Relaxed crystal structures

SrAl2ThO6 (I-42m), relaxed in r2SCAN:
{"group": "I-42m", "cell": {"a": 5.312, "c": 7.607}, "sites": [["Th", "2a", 0, 0, 0], ["Sr", "2b", 0, 0, 0.5], ["Al", "4d", 0, 0.5, 0.25], ["O", "4c", 0, 0.5, 0], ["O", "8i", 0.2106, 0.2106, 0.2387]]}

SrAcAlTiO6 (F-43m), relaxed in r2SCAN:
{"group": "F-43m", "cell": {"a": 7.756}, "sites": [["Sr", "4c", 0.25, 0.25, 0.25], ["Ac", "4d", 0.75, 0.75, 0.75], ["Al", "4a", 0, 0, 0], ["Ti", "4b", 0.5, 0.5, 0.5], ["O", "24f", 0.2472, 0, 0]]}

SrLaAlSiO6 (F-43m), relaxed in r2SCAN:
{"group": "F-43m", "cell": {"a": 7.458}, "sites": [["Sr", "4c", 0.25, 0.25, 0.25], ["La", "4d", 0.75, 0.75, 0.75], ["Al", "4a", 0, 0, 0], ["Si", "4b", 0.5, 0.5, 0.5], ["O", "24f", 0.2573, 0, 0]]}

SrAcAlTiO6 (P4/nmm), relaxed in r2SCAN:
{"group": "P4/nmm", "origin": 2, "cell": {"a": 5.483, "c": 7.777}, "sites": [["Ac", "2a", 0.75, 0.25, 0], ["Sr", "2b", 0.75, 0.25, 0.5], ["Al", "2c", 0.25, 0.25, 0.2532], ["Ti", "2c", 0.25, 0.25, 0.7373], ["O", "2c", 0.25, 0.25, 0.0036], ["O", "2c", 0.25, 0.25, 0.4963], ["O", "8j", 0.4974, 0.4974, 0.2475]]}

SrAcAlTiO6 (P42/mmc), relaxed in r2SCAN:
{"group": "P4_2/mmc", "cell": {"a": 5.483, "c": 7.773}, "sites": [["Ac", "2e", 0, 0, 0.25], ["Sr", "2f", 0.5, 0.5, 0.25], ["Al", "2c", 0, 0.5, 0], ["Ti", "2d", 0, 0.5, 0.5], ["O", "4i", 0, 0.5, 0.2472], ["O", "8q", 0.244, 0.2498, 0]]}
